Relaxed point defects in SrHg3Ti4O12 (Im-3)

Each is one defect in a periodic cell, named by the atoms that it adds and removes. Nearby atoms may have rearranged, and its site needn't be the most stable one. Unless it was free, the lattice is the bulk crystal's, which may come from another functional.

One interstitial Ti atom (Hg12O48Sr4Ti17, charge +3, atomic moments summing to 0.9 μB), loosely relaxed in r2SCAN:
81
Lattice="-7.7147 -7.7147 0 -7.7147 0 -7.7147 0 -7.7147 -7.7147" pbc="T T T"
O -10.018 -11.445 -13.84
Ti -13.273 -13.477 -13.712
O -13.188 -11.522 -13.748
Ti -9.642 -9.626 -13.503
O -9.218 -7.473 -13.189
O -6.26 -7.499 -13.213
Ti -7.659 -6.225 -12.049
O -13.692 -13.183 -11.688
Sr -11.591 -11.567 -11.602
O -9.566 -9.976 -11.574
Hg -11.52 -7.732 -11.589
Hg -3.915 -7.743 -11.591
O -13.762 -10.001 -11.524
Hg -7.701 -8.593 -11.327
O -11.519 -13.848 -10.159
O -11.636 -9.577 -9.857
O -9.447 -7.816 -9.853
O -7.665 -5.864 -9.87
O -5.928 -7.872 -9.835
Ti -9.592 -13.492 -9.738
Ti -5.722 -5.869 -9.66
Ti -9.66 -5.818 -9.656
Ti -9.745 -9.688 -9.59
Ti -13.49 -9.619 -9.603
O -9.954 -11.665 -9.458
Ti -5.699 -9.728 -9.517
O -7.644 -13.328 -9.411
O -5.476 -4.004 -9.357
O -7.761 -10.002 -9.213
O -7.739 -2.274 -9.218
Hg -11.627 -11.547 -7.763
Sr -7.728 -7.764 -7.763
Hg -11.534 -7.747 -7.761
O -13.105 -6.223 -7.807
O -5.547 -6.219 -7.779
O -2.112 -6.106 -7.847
O -9.764 -6.013 -7.827
Hg -7.707 -3.86 -7.783
Hg -11.496 -3.849 -7.763
Sr -7.706 -15.41 -7.703
Hg -7.718 -11.566 -7.697
O -13.352 -9.363 -7.655
O -10.008 -9.284 -7.693
O -2.206 -9.162 -7.7
Hg -3.901 -7.737 -7.733
O -5.624 -9.386 -7.641
O -7.683 -5.403 -6.309
O -7.668 -13.143 -6.161
O -2.356 -3.775 -6.132
O -7.793 -9.806 -6.019
Ti -2.106 -5.746 -6.026
O -5.507 -3.816 -6.015
O -7.773 -2.051 -5.997
Ti -9.592 -5.789 -5.854
Ti -5.804 -9.66 -5.763
Ti -9.646 -9.607 -5.772
Ti -5.816 -5.805 -5.812
Ti -5.804 -1.98 -5.818
O -9.363 -7.617 -5.665
O -3.897 -5.964 -5.644
O -11.482 -5.906 -5.592
O -6.247 -7.663 -5.523
O -3.921 -9.235 -5.403
O -3.966 -1.546 -5.376
O -9.301 -5.394 -3.968
O -1.575 -5.297 -4.038
Hg -7.722 -7.731 -3.88
O -5.939 -5.541 -3.909
Hg -7.699 -3.931 -3.873
Sr -3.853 -3.852 -3.885
O -1.844 -2.135 -3.873
Hg -7.786 -11.285 -3.769
O -6.053 -2.472 -3.78
O -3.779 -6.111 -2.452
O -9.213 -7.753 -2.262
O -6.045 -7.79 -2.138
O -3.84 -1.839 -2.115
Ti -5.8 -5.826 -2.03
Ti -1.962 -1.902 -1.906
O -2.133 -3.903 -1.793
O -5.357 -3.984 -1.609

O in place of one Sr atom (Hg12O49Sr3Ti16, charge -2), loosely relaxed in r2SCAN:
80
Lattice="-7.7147 -7.7147 0 -7.7147 0 -7.7147 0 -7.7147 -7.7147" pbc="T T T"
O -10.039 -11.467 -13.825
O -13.226 -11.545 -13.658
Ti -13.534 -13.537 -13.562
Ti -9.584 -9.583 -13.459
O -11.545 -13.639 -13.262
O -9.433 -7.65 -13.28
O -6.178 -7.672 -13.118
O -11.707 -9.327 -12.896
O -13.619 -13.23 -11.576
Sr -11.553 -11.585 -11.568
O -9.484 -9.914 -11.571
Hg -7.686 -7.728 -11.558
Hg -7.678 -11.542 -11.542
O -13.848 -10.057 -11.493
Hg -11.569 -7.684 -11.541
O -11.46 -13.856 -10.057
O -9.176 -7.741 -9.983
O -11.566 -9.515 -9.867
O -5.987 -7.775 -9.767
Ti -9.649 -9.682 -9.669
Ti -5.787 -5.784 -9.721
Ti -9.598 -5.746 -9.673
Ti -9.555 -13.538 -9.632
Ti -13.497 -9.603 -9.586
Ti -5.689 -9.644 -9.575
O -9.861 -11.607 -9.496
O -7.621 -13.3 -9.439
O -7.63 -5.612 -9.447
O -7.663 -2.399 -9.363
O -13.025 -11.663 -9.347
O -7.72 -9.965 -9.21
O -9.94 -9.17 -7.758
O -9.781 -6.02 -7.816
O -2.099 -6.023 -7.804
Hg -11.567 -11.56 -7.734
Hg -7.699 -11.557 -7.722
Hg -11.568 -7.716 -7.725
Sr -7.698 -7.698 -7.724
Hg -4.024 -7.49 -7.725
O -13.11 -6.185 -7.699
O -5.565 -6.068 -7.695
Hg -11.55 -3.93 -7.716
Hg -7.701 -3.819 -7.718
O -13.316 -9.433 -7.644
O -5.642 -9.395 -7.612
O -2.964 -9.262 -7.363
O -7.676 -13.119 -6.203
O -10.065 -11.452 -6.17
O -7.686 -5.393 -6.216
O -7.799 -9.779 -6.034
Ti -1.908 -5.838 -5.871
O -5.491 -3.8 -5.897
Ti -5.786 -9.679 -5.751
Ti -9.642 -9.591 -5.835
Ti -9.671 -5.754 -5.803
Ti -5.779 -5.704 -5.75
O -7.713 -2.179 -5.829
Ti -5.845 -1.899 -5.809
O -9.378 -7.609 -5.65
O -3.83 -5.907 -5.566
O -6.214 -7.644 -5.494
O -3.918 -1.546 -5.377
O -9.292 -5.354 -3.957
O -1.582 -5.357 -3.987
Hg -7.688 -11.591 -3.919
Hg -11.562 -7.704 -3.862
Hg -7.669 -7.684 -3.898
Sr -3.842 -3.849 -3.877
O -1.764 -2.218 -3.931
O -5.92 -5.503 -3.83
O -6.023 -2.324 -3.7
O -9.209 -7.736 -2.389
O -3.745 -6.111 -2.367
O -5.964 -7.78 -2.139
Ti -1.824 -1.934 -2.084
O -3.779 -1.753 -2.126
Ti -5.815 -5.849 -1.907
O -2.179 -3.875 -1.808
O -5.338 -3.95 -1.587
O -1.609 -1.57 -0.114

O in place of one Sr atom (Hg12O49Sr3Ti16, charge -4), loosely relaxed in r2SCAN:
80
Lattice="-7.7147 -7.7147 0 -7.7147 0 -7.7147 0 -7.7147 -7.7147" pbc="T T T"
O -10.099 -11.473 -13.878
Ti -13.6 -13.569 -13.759
O -13.241 -11.584 -13.636
Ti -9.622 -9.594 -13.542
O -9.481 -7.692 -13.251
O -11.575 -13.668 -13.221
O -6.169 -7.718 -13.202
O -9.419 -13.052 -11.747
Sr -11.605 -11.618 -11.589
O -9.519 -9.953 -11.634
Hg -7.7 -7.668 -11.605
Hg -3.909 -7.703 -11.598
O -13.573 -13.271 -11.531
O -13.86 -10.064 -11.466
Hg -7.707 -3.932 -11.547
O -11.46 -13.883 -10.011
O -9.246 -7.746 -10.007
O -11.536 -6.155 -10.013
O -11.605 -9.51 -9.917
Ti -9.635 -9.694 -9.759
O -6.039 -7.816 -9.833
Ti -9.685 -5.765 -9.687
Ti -5.784 -5.833 -9.726
Ti -9.56 -13.544 -9.631
Ti -5.768 -9.681 -9.644
Ti -13.525 -9.617 -9.578
O -9.896 -11.614 -9.517
O -7.646 -5.642 -9.454
O -7.752 -9.902 -9.344
O -5.347 -3.975 -9.308
O -7.766 -2.345 -9.236
O -9.846 -9.369 -7.77
Hg -11.327 -7.944 -7.753
O -9.731 -6.004 -7.792
O -1.981 -5.993 -7.767
O -6.826 -13.202 -7.703
Hg -3.897 -11.578 -7.735
Hg -7.944 -11.445 -7.71
O -13.32 -9.513 -7.654
O -5.673 -9.44 -7.655
O -2.351 -9.208 -7.744
Sr -7.707 -7.702 -7.73
Hg -3.874 -7.685 -7.718
O -12.631 -6.407 -7.698
O -5.48 -6.268 -7.698
Hg -7.716 -3.922 -7.725
Hg -3.87 -3.938 -7.711
O -7.679 -5.473 -6.203
O -2.37 -3.801 -6.12
O -7.805 -9.865 -6.031
O -7.811 -2.151 -6.018
O -5.533 -3.846 -5.929
Ti -5.823 -9.722 -5.782
Ti -9.753 -5.792 -5.841
Ti -1.888 -5.846 -5.82
Ti -5.866 -1.934 -5.844
Ti -9.667 -9.635 -5.688
O -9.407 -7.687 -5.65
Ti -5.774 -5.782 -5.696
O -7.782 -13.224 -5.601
O -3.851 -5.977 -5.578
O -6.268 -7.74 -5.479
O -3.989 -9.325 -5.361
O -3.938 -1.638 -5.376
Hg -3.923 -7.697 -3.854
O -5.869 -5.58 -3.865
Hg -7.69 -3.931 -3.898
O -1.767 -2.254 -3.868
Hg -7.703 -7.689 -3.848
O -1.817 -5.342 -3.848
Sr -3.905 -3.896 -3.842
O -6.133 -2.359 -3.798
O -9.272 -7.788 -2.336
O -3.886 -1.772 -2.226
O -6.05 -7.803 -2.056
O -7.72 -5.629 -2.13
Ti -1.91 -1.917 -1.872
Ti -5.88 -5.881 -1.65
O -5.367 -3.951 -1.656
O -2.236 -3.86 -1.73

O in place of one Sr atom (Hg12O49Sr3Ti16, charge -3, atomic moments summing to 0.9 μB), loosely relaxed in r2SCAN:
80
Lattice="-7.7147 -7.7147 0 -7.7147 0 -7.7147 0 -7.7147 -7.7147" pbc="T T T"
O -10.062 -11.466 -13.861
Ti -13.567 -13.57 -13.703
O -13.247 -11.585 -13.701
Ti -9.606 -9.583 -13.532
O -9.433 -7.65 -13.287
O -11.595 -13.656 -13.198
O -6.176 -7.682 -13.151
O -9.405 -13.078 -11.734
O -13.67 -13.262 -11.563
Sr -11.61 -11.61 -11.602
O -9.507 -9.928 -11.616
Hg -7.722 -7.695 -11.585
Hg -3.89 -7.725 -11.577
Hg -7.72 -3.899 -11.564
O -13.834 -10.07 -11.474
O -6.142 -10.067 -11.48
O -11.499 -13.894 -10.047
O -9.211 -7.783 -9.958
O -11.603 -9.513 -9.894
O -6.072 -7.833 -9.809
O -7.731 -13.208 -9.743
Ti -9.654 -9.715 -9.712
Ti -9.656 -5.769 -9.676
Ti -5.803 -5.836 -9.729
Ti -9.584 -13.523 -9.642
Ti -5.769 -9.683 -9.625
Ti -13.517 -9.624 -9.584
O -9.963 -11.624 -9.535
O -7.651 -5.648 -9.419
O -5.368 -3.982 -9.319
O -7.763 -10.044 -9.229
O -7.758 -2.332 -9.239
O -9.895 -9.347 -7.752
Hg -11.4 -7.894 -7.75
O -9.75 -6.02 -7.797
O -2.04 -5.975 -7.791
O -6.744 -13.931 -7.7
Hg -7.807 -11.613 -7.698
Hg -3.852 -11.513 -7.735
O -2.334 -9.214 -7.746
Sr -7.718 -7.724 -7.717
Hg -3.874 -7.687 -7.724
O -5.484 -6.254 -7.69
O -12.524 -6.167 -7.735
Hg -7.719 -3.899 -7.716
Hg -3.891 -3.919 -7.717
O -13.307 -9.478 -7.646
O -5.663 -9.417 -7.636
O -7.687 -5.473 -6.207
O -2.434 -3.764 -6.093
O -7.806 -9.838 -6.008
O -7.797 -2.128 -6.006
O -7.812 -12.919 -5.889
O -5.553 -3.834 -5.918
Ti -5.828 -9.707 -5.783
Ti -9.752 -5.796 -5.83
Ti -1.935 -5.826 -5.838
Ti -5.854 -1.923 -5.827
Ti -9.651 -9.645 -5.713
O -9.426 -7.668 -5.65
Ti -5.789 -5.775 -5.717
O -3.853 -5.948 -5.57
O -6.258 -7.721 -5.468
O -3.973 -9.313 -5.365
O -3.961 -1.599 -5.36
Hg -7.721 -7.703 -3.866
Hg -3.89 -7.723 -3.87
O -1.706 -5.408 -3.893
Hg -7.714 -3.904 -3.896
O -1.785 -2.239 -3.859
O -5.906 -5.576 -3.845
Sr -3.893 -3.894 -3.836
O -3.795 -6.155 -2.371
O -9.252 -7.766 -2.327
O -3.897 -1.811 -2.186
O -6.008 -7.802 -2.117
Ti -1.889 -1.903 -1.88
Ti -5.87 -5.885 -1.775
O -2.215 -3.884 -1.756
O -5.417 -3.987 -1.582

O in place of one Hg atom (Hg11O49Sr4Ti16, charge -2), loosely relaxed in r2SCAN:
80
Lattice="-7.7147 -7.7147 0 -7.7147 0 -7.7147 0 -7.7147 -7.7147" pbc="T T T"
O -10.071 -11.449 -13.817
O -13.241 -11.529 -13.63
Ti -13.502 -13.472 -13.479
Ti -9.657 -9.574 -13.481
O -9.349 -7.583 -13.342
O -11.538 -13.621 -13.248
O -6.226 -7.667 -13.184
O -9.289 -13.041 -11.653
Hg -11.571 -15.416 -11.564
O -13.58 -13.259 -11.571
Sr -11.568 -11.557 -11.57
Hg -7.701 -11.554 -11.567
O -9.507 -9.852 -11.58
Hg -7.713 -7.733 -11.551
O -13.729 -9.959 -11.492
O -6.144 -10.055 -11.448
O -11.46 -13.84 -10.068
O -11.502 -6.179 -10
O -11.581 -9.489 -9.858
O -9.204 -7.729 -9.927
O -6.027 -7.777 -9.819
Ti -13.526 -9.68 -9.688
Ti -5.84 -5.785 -9.735
Ti -9.602 -13.482 -9.63
Ti -9.684 -9.634 -9.633
O -9.881 -11.582 -9.495
Ti -5.738 -9.611 -9.546
Ti -9.621 -5.761 -9.549
O -7.627 -13.374 -9.437
O -7.677 -5.629 -9.428
O -13.06 -11.655 -9.325
O -7.744 -9.93 -9.196
O -7.734 -2.265 -9.199
Hg -7.679 -11.529 -7.775
O -2.088 -6.018 -7.802
Hg -3.879 -11.539 -7.683
O -9.962 -9.209 -7.708
O -2.237 -9.185 -7.741
Hg -11.575 -7.759 -7.694
Sr -15.415 -7.728 -7.739
Sr -7.696 -7.712 -7.688
Hg -3.865 -7.688 -7.689
O -13.1 -6.229 -7.685
O -5.511 -6.196 -7.727
O -9.804 -6.038 -7.738
Hg -7.698 -3.855 -7.702
Hg -3.873 -3.856 -7.714
O -13.351 -9.417 -7.609
O -5.621 -9.382 -7.624
O -7.586 -13.212 -6.492
O -7.701 -5.439 -6.218
O -2.386 -3.758 -6.12
O -7.788 -9.782 -6.014
O -7.803 -2.066 -6.016
O -5.546 -3.825 -5.904
Ti -9.659 -5.779 -5.789
Ti -5.709 -5.786 -5.795
Ti -1.818 -5.714 -5.825
Ti -5.828 -1.937 -5.79
Ti -5.869 -9.688 -5.678
Ti -9.609 -9.638 -5.69
O -9.405 -7.63 -5.589
O -3.868 -5.96 -5.631
O -6.241 -7.672 -5.465
O -3.937 -9.248 -5.386
O -3.962 -1.575 -5.332
O -0.749 -5.106 -4.38
Hg -3.843 -7.691 -3.863
O -1.804 -2.191 -3.853
Hg -7.702 -7.689 -3.847
O -5.896 -5.543 -3.828
O -2.038 -5.428 -3.837
Sr -3.922 -3.805 -3.844
O -9.205 -7.747 -2.257
O -3.872 -1.78 -2.164
O -6.044 -7.813 -2.065
Ti -1.902 -1.977 -1.964
Ti -5.774 -5.842 -1.947
O -2.197 -3.875 -1.706
O -5.37 -3.952 -1.589

O in place of one Hg atom (Hg11O49Sr4Ti16, charge -4), loosely relaxed in r2SCAN:
80
Lattice="-7.7147 -7.7147 0 -7.7147 0 -7.7147 0 -7.7147 -7.7147" pbc="T T T"
Hg -11.553 -11.563 -15.366
O -10.041 -11.581 -13.838
O -13.35 -11.616 -13.681
Ti -9.693 -9.552 -13.491
Ti -13.553 -13.497 -13.44
O -9.42 -7.733 -13.348
O -11.619 -9.493 -13.25
O -11.565 -13.717 -13.071
O -6.127 -7.855 -13.044
O -9.298 -13.042 -11.594
Sr -11.538 -11.566 -11.609
O -9.471 -9.883 -11.606
Hg -11.485 -7.7 -11.584
Hg -7.743 -7.727 -11.602
O -13.687 -9.98 -11.531
O -5.971 -5.527 -11.499
O -11.547 -9.279 -9.99
O -11.501 -13.714 -9.936
O -9.163 -7.655 -9.928
O -11.488 -5.987 -9.85
O -6.071 -7.693 -9.787
Ti -13.52 -9.63 -9.734
Ti -5.767 -5.781 -9.719
Ti -9.57 -5.706 -9.689
Ti -9.601 -13.443 -9.585
Ti -9.595 -9.651 -9.632
Ti -5.727 -9.566 -9.574
O -9.908 -11.517 -9.498
O -13.061 -11.55 -9.415
O -7.712 -2.114 -9.373
O -7.615 -13.238 -9.271
O -7.723 -9.854 -9.289
O -5.363 -11.578 -9.202
O -7.625 -5.439 -9.195
O -2.225 -9.217 -7.832
Hg -4.02 -3.855 -7.792
Hg -7.543 -11.56 -7.744
O -13.329 -9.403 -7.665
O -9.909 -9.312 -7.73
O -5.571 -9.324 -7.676
Sr -7.704 -7.655 -7.726
O -9.786 -6.073 -7.729
O -2.055 -5.973 -7.736
Sr -7.712 -0.052 -7.715
Hg -11.513 -7.772 -7.642
Hg -3.798 -7.664 -7.626
O -13.138 -6.265 -7.599
O -5.446 -6.17 -7.621
Hg -7.738 -3.864 -7.646
O -7.811 -2.224 -6.191
O -7.612 -13.689 -6.087
O -7.675 -9.45 -6.113
O -2.92 -3.874 -6.052
O -7.675 -5.683 -6.036
O -8.46 -11.572 -5.78
Ti -9.518 -9.933 -5.759
Ti -9.634 -5.865 -5.805
O -5.633 -3.915 -5.849
Ti -5.732 -1.954 -5.783
Ti -5.866 -9.656 -5.712
Ti -5.736 -5.799 -5.727
Ti -1.786 -5.503 -5.734
O -9.477 -7.694 -5.549
O -3.932 -1.706 -5.46
O -3.821 -6.089 -5.373
O -6.028 -7.703 -5.32
Hg -11.464 -7.723 -3.882
Hg -7.73 -7.679 -3.912
O -1.714 -5.464 -3.853
Hg -7.702 -3.857 -3.873
O -1.806 -2.21 -3.9
Sr -3.922 -3.856 -3.775
O -5.904 -5.515 -3.716
O -6.116 -2.381 -3.736
O -9.222 -7.643 -2.275
O -3.883 -1.647 -2.304
O -6.066 -7.723 -2.078
Ti -1.838 -1.959 -2.006
Ti -5.708 -5.848 -1.888
O -2.186 -3.809 -1.751

O in place of one Hg atom (Hg11O49Sr4Ti16, charge -3, atomic moments summing to 0.9 μB), loosely relaxed in r2SCAN:
80
Lattice="-7.7147 -7.7147 0 -7.7147 0 -7.7147 0 -7.7147 -7.7147" pbc="T T T"
Hg -11.548 -11.566 -15.362
O -10.03 -11.575 -13.841
Ti -9.686 -9.568 -13.487
Ti -13.569 -13.495 -13.426
O -9.4 -7.718 -13.352
O -11.611 -9.49 -13.258
O -11.554 -13.708 -13.097
O -6.157 -7.845 -13.065
O -9.29 -13.041 -11.61
Sr -11.531 -11.568 -11.606
O -9.468 -9.875 -11.612
Hg -11.512 -7.729 -11.56
Hg -7.729 -7.738 -11.578
O -13.674 -13.241 -11.498
O -13.677 -9.984 -11.524
O -11.493 -13.715 -9.954
O -11.544 -9.297 -9.991
O -9.17 -7.637 -9.938
O -6.049 -7.688 -9.783
O -11.473 -5.977 -9.848
Ti -13.515 -9.648 -9.724
Ti -5.768 -5.768 -9.707
Ti -9.563 -5.717 -9.665
Ti -9.594 -13.455 -9.579
Ti -9.592 -9.654 -9.625
Ti -5.719 -9.541 -9.582
O -9.89 -11.518 -9.488
O -13.049 -11.554 -9.412
O -7.7 -2.111 -9.357
O -7.617 -13.288 -9.289
O -7.728 -9.812 -9.297
O -5.366 -11.585 -9.191
O -7.612 -5.445 -9.194
Hg -7.4 -11.558 -7.809
O -2.206 -9.217 -7.822
O -2.079 -6.008 -7.75
Hg -3.968 -3.861 -7.803
O -13.312 -9.418 -7.652
O -9.937 -9.28 -7.734
O -5.592 -9.324 -7.67
Hg -11.533 -7.747 -7.661
Sr -7.697 -7.668 -7.703
O -9.768 -6.064 -7.728
Hg -7.726 -3.86 -7.65
Sr -7.696 -0.041 -7.692
Hg -3.812 -7.686 -7.639
O -13.158 -6.26 -7.595
O -5.432 -6.16 -7.619
O -7.794 -2.233 -6.172
O -7.635 -13.606 -6.055
O -8.77 -11.555 -6.14
O -7.688 -9.523 -6.058
O -5.658 -11.611 -5.964
O -7.66 -5.66 -6.038
O -2.957 -3.896 -5.989
Ti -9.65 -5.845 -5.798
O -5.572 -3.91 -5.848
Ti -5.736 -1.955 -5.786
Ti -9.572 -9.789 -5.73
Ti -5.863 -9.655 -5.702
Ti -5.756 -5.793 -5.735
Ti -1.851 -5.642 -5.694
O -9.456 -7.705 -5.562
O -3.815 -6.148 -5.366
O -3.923 -1.655 -5.432
O -6.056 -7.707 -5.337
Hg -11.482 -7.697 -3.857
Hg -7.714 -7.675 -3.889
O -1.688 -5.425 -3.871
Hg -7.699 -3.855 -3.864
O -1.786 -2.236 -3.905
O -5.89 -5.518 -3.721
Sr -3.914 -3.853 -3.727
O -6.108 -2.382 -3.731
O -9.225 -7.659 -2.294
O -3.873 -1.665 -2.283
O -6.041 -7.734 -2.069
Ti -1.827 -1.96 -1.982
Ti -5.71 -5.873 -1.895
O -2.168 -3.809 -1.74

O in place of one Ti atom (Hg12O49Sr4Ti15, charge +2), loosely relaxed in r2SCAN:
80
Lattice="-7.7147 -7.7147 0 -7.7147 0 -7.7147 0 -7.7147 -7.7147" pbc="T T T"
Sr -15.368 -15.361 -15.417
O -9.981 -11.561 -13.695
Ti -9.612 -9.673 -13.521
O -13.198 -13.952 -13.301
O -6.085 -7.43 -13.289
O -9.209 -7.666 -13.159
O -11.874 -14.041 -13.103
O -11.479 -9.281 -13.122
O -9.557 -13.25 -11.613
Sr -11.663 -11.637 -11.618
Hg -7.718 -11.564 -11.556
O -13.669 -9.938 -11.565
Hg -11.499 -7.711 -11.621
O -9.282 -10.036 -11.543
O -5.991 -9.841 -11.536
Hg -7.722 -7.671 -11.549
Hg -3.813 -7.808 -11.38
O -6.166 -5.229 -11.361
O -11.53 -9.497 -9.972
O -3.936 -6.124 -10.004
O -9.367 -7.752 -9.879
O -6.242 -7.706 -9.944
Ti -9.626 -5.805 -9.753
Ti -9.593 -13.522 -9.662
Ti -13.462 -9.661 -9.726
Ti -9.669 -9.706 -9.681
Ti -5.798 -9.709 -9.605
Ti -5.849 -5.79 -9.648
O -7.734 -13.374 -9.388
O -9.911 -11.64 -9.432
O -13.124 -11.545 -9.266
O -7.826 -5.584 -9.264
O -7.66 -2.212 -9.256
O -7.73 -9.933 -9.161
O -13.005 -6.262 -7.957
Hg -11.561 -7.725 -7.761
Hg -3.868 -7.698 -7.755
O -2.264 -6.226 -7.758
Hg -11.549 -11.594 -7.735
Hg -7.589 -11.572 -7.698
O -2.057 -9.353 -7.665
O -10.052 -9.179 -7.68
O -13.098 -9.118 -7.67
O -5.509 -9.137 -7.738
Sr -7.747 -7.724 -7.723
O -10.111 -6.216 -7.7
O -5.665 -6.042 -7.701
Hg -11.621 -4.04 -7.722
Hg -7.632 -3.811 -7.72
O -7.901 -13.109 -6.294
O -7.76 -5.463 -6.199
O -5.338 -11.339 -6.141
O -7.735 -9.757 -6.063
O -2.351 -3.763 -6.087
O -7.617 -2.012 -6.065
O -5.491 -3.772 -6.001
Ti -5.747 -9.632 -5.824
Ti -5.704 -5.854 -5.822
Ti -9.48 -5.75 -5.773
Ti -1.875 -5.778 -5.841
Ti -9.611 -9.65 -5.722
Ti -5.73 -2.027 -5.719
O -9.368 -7.648 -5.528
O -6.154 -7.632 -5.492
O -3.893 -5.919 -5.538
O -3.84 -1.586 -5.288
Hg -7.714 -11.555 -3.979
Hg -7.756 -7.777 -3.871
O -1.733 -5.44 -3.873
O -6.142 -5.337 -3.929
Sr -3.835 -3.862 -3.839
O -1.629 -2.35 -3.829
O -3.908 -6.076 -2.469
O -6.122 -7.757 -2.259
O -9.318 -7.803 -2.197
O -3.836 -1.763 -2.151
Ti -5.792 -5.855 -2.076
Ti -1.904 -1.993 -1.824
O -5.545 -3.87 -1.725
O -2.325 -3.922 -1.61

O in place of one Ti atom (Hg12O49Sr4Ti15, charge +4), loosely relaxed in r2SCAN:
80
Lattice="-7.7147 -7.7147 0 -7.7147 0 -7.7147 0 -7.7147 -7.7147" pbc="T T T"
O -9.939 -11.577 -13.696
Ti -9.583 -9.713 -13.538
O -13.196 -13.964 -13.306
O -6.077 -7.434 -13.266
O -9.146 -7.632 -13.168
O -11.453 -9.293 -13.141
O -11.857 -14.037 -13.025
O -9.537 -13.254 -11.585
Sr -11.672 -11.654 -11.632
O -13.686 -9.897 -11.605
O -5.983 -9.832 -11.565
Hg -11.489 -7.714 -11.606
Hg -7.714 -11.563 -11.507
O -9.266 -10.017 -11.548
Hg -7.696 -7.678 -11.545
Hg -3.809 -7.808 -11.379
O -6.182 -5.246 -11.359
O -11.561 -9.424 -10.021
O -3.931 -6.046 -9.958
O -9.333 -7.734 -9.884
O -6.239 -7.697 -9.936
Ti -13.509 -9.649 -9.755
Ti -9.722 -13.56 -9.659
Ti -9.732 -9.722 -9.708
Ti -9.597 -5.819 -9.746
Ti -5.715 -9.708 -9.621
Ti -5.885 -5.764 -9.643
O -9.989 -11.58 -9.417
O -13.182 -11.493 -9.301
O -7.681 -2.158 -9.291
O -7.815 -5.558 -9.206
O -7.736 -13.12 -9.138
O -7.718 -10.016 -9.137
O -12.984 -6.267 -7.926
O -5.475 -9.159 -7.765
Hg -11.551 -7.722 -7.755
Sr -7.647 -15.336 -7.701
Hg -7.736 -11.557 -7.734
O -2.065 -9.337 -7.676
O -10.062 -9.188 -7.708
O -13.098 -9.109 -7.689
Sr -7.743 -7.763 -7.727
Hg -3.869 -7.702 -7.749
O -10.107 -6.225 -7.674
O -2.302 -6.186 -7.712
O -5.628 -6.023 -7.678
Hg -11.604 -4.093 -7.705
Hg -3.884 -3.892 -7.743
Hg -7.623 -3.812 -7.72
O -7.899 -13.013 -6.322
O -7.735 -10.031 -6.299
O -7.753 -5.502 -6.158
O -5.302 -11.377 -6.129
O -2.383 -3.796 -6.057
O -7.617 -2.062 -6.121
O -5.469 -3.813 -5.994
Ti -5.623 -9.66 -5.862
Ti -5.751 -5.89 -5.814
Ti -9.463 -5.788 -5.752
Ti -1.96 -5.783 -5.82
Ti -9.732 -9.667 -5.726
Ti -5.74 -2.069 -5.741
O -6.177 -7.685 -5.562
O -9.287 -7.711 -5.532
O -3.894 -5.994 -5.465
O -3.842 -1.62 -5.363
Hg -7.694 -11.548 -4.076
Hg -7.751 -7.795 -3.867
O -6.164 -5.369 -3.892
O -1.711 -5.44 -3.859
O -1.602 -2.301 -3.87
Sr -3.84 -3.873 -3.839
O -3.887 -6.042 -2.423
O -6.204 -7.674 -2.241
O -3.806 -1.732 -2.209
O -9.305 -7.691 -2.134
Ti -5.735 -5.821 -2.056
Ti -1.872 -2.03 -1.808
O -5.489 -3.843 -1.734
O -2.299 -3.887 -1.612

O in place of one Ti atom (Hg12O49Sr4Ti15, charge -2), loosely relaxed in r2SCAN:
80
Lattice="-7.7147 -7.7147 0 -7.7147 0 -7.7147 0 -7.7147 -7.7147" pbc="T T T"
Sr -15.326 -15.343 -15.365
O -10.031 -11.559 -13.598
Ti -9.633 -9.661 -13.5
O -6.143 -7.953 -13.398
O -9.245 -7.699 -13.21
O -11.601 -9.304 -13.107
O -11.55 -13.995 -12.928
O -12.827 -13.199 -12.824
Hg -15.369 -11.641 -11.667
O -13.846 -10.139 -11.666
Hg -7.662 -7.629 -11.672
O -5.859 -5.845 -11.695
Hg -11.535 -7.698 -11.571
O -9.341 -13.046 -11.494
Hg -7.725 -11.568 -11.524
Sr -11.538 -11.501 -11.526
O -9.473 -9.868 -11.495
Hg -3.936 -7.868 -11.494
O -11.647 -9.424 -9.958
O -6.271 -7.736 -9.964
O -11.56 -13.671 -9.924
O -9.362 -7.677 -9.803
Ti -13.517 -9.654 -9.653
Ti -9.646 -13.537 -9.595
O -13.29 -11.628 -9.568
Ti -5.852 -9.654 -9.614
Ti -9.671 -9.607 -9.621
Ti -9.643 -5.81 -9.614
Ti -5.716 -5.813 -9.573
O -7.811 -2.144 -9.372
O -7.711 -13.312 -9.337
O -10.053 -11.523 -9.278
O -7.7 -5.52 -9.296
O -7.806 -9.925 -9.224
O -13.121 -6.287 -7.977
O -13.395 -9.453 -7.831
O -5.63 -9.19 -7.819
O -5.503 -6.211 -7.783
Hg -11.562 -3.938 -7.77
Hg -7.625 -3.862 -7.772
Hg -11.577 -11.562 -7.73
Hg -7.527 -11.604 -7.674
O -2.24 -9.289 -7.662
Sr -7.746 -7.691 -7.709
Hg -3.824 -7.728 -7.652
O -2.17 -6.087 -7.689
O -9.849 -5.986 -7.656
O -9.999 -9.163 -7.648
Hg -11.616 -7.703 -7.561
O -5.394 -11.283 -6.397
O -7.795 -13.18 -6.196
O -5.419 -3.957 -6.24
O -7.811 -2.303 -6.16
O -7.784 -9.768 -6.117
O -7.698 -5.529 -6.101
O -2.2 -3.815 -5.951
Ti -9.651 -9.682 -5.766
Ti -5.79 -9.63 -5.824
Ti -9.494 -5.701 -5.778
Ti -1.812 -5.736 -5.82
Ti -5.796 -1.947 -5.791
Ti -5.678 -5.833 -5.732
O -6.088 -7.686 -5.641
O -3.816 -5.993 -5.478
O -3.902 -1.803 -5.511
O -9.335 -7.62 -5.42
Hg -7.763 -7.738 -3.889
O -5.956 -5.48 -3.935
Sr -3.856 -3.858 -3.862
O -6.128 -2.38 -3.901
O -1.558 -5.351 -3.806
O -1.8 -2.174 -3.819
O -6.206 -7.778 -2.369
O -3.804 -6.02 -2.378
O -3.959 -1.693 -2.271
O -9.44 -7.689 -2.097
Ti -5.803 -5.796 -1.955
Ti -1.915 -1.924 -1.932
O -5.569 -3.867 -1.768
O -2.354 -3.834 -1.638
